Relaxed structures from a DFT study of the gas-phase reaction HfCpCl3 + cyclo[CH2SiH2CH2SiH2] → Hf(CH2SiH2CH2SiH2Cl)CpCl2; second reactant: a molecular model of a carbosilane ring of two Si, surface modeled: a low-k organosilicate

They can include metastable forms and fragments. Learned potentials proposed many of the starting structures.

A free molecule (7 C, 3 Cl, 13 H, 1 Hf and 2 Si atoms, singlet), relaxed in ωB97X-D3(BJ):
26
pbc="F F F"
Hf 0.648 1.268 -0.335
C 0.128 -0.7 -1.183
H 0.148 -0.502 -2.274
H -0.866 -1.104 -0.943
Si 1.437 -1.972 -0.832
H 2.788 -1.363 -0.987
H 1.351 -3.11 -1.795
C 1.286 -2.707 0.89
H 1.877 -3.638 0.916
H 1.713 -2.02 1.636
Si -0.444 -3.108 1.389
H -0.52 -4.027 2.548
H -1.239 -3.667 0.267
Cl -1.409 -1.369 1.979
C -1.417 2.318 -1.243
H -1.681 2.118 -2.282
C -0.597 3.379 -0.783
H -0.114 4.131 -1.406
C -0.474 3.256 0.624
H 0.119 3.898 1.276
C -1.232 2.127 1.035
H -1.318 1.75 2.054
C -1.817 1.549 -0.118
H -2.444 0.66 -0.137
Cl 2.212 2.018 -1.932
Cl 1.864 0.816 1.636
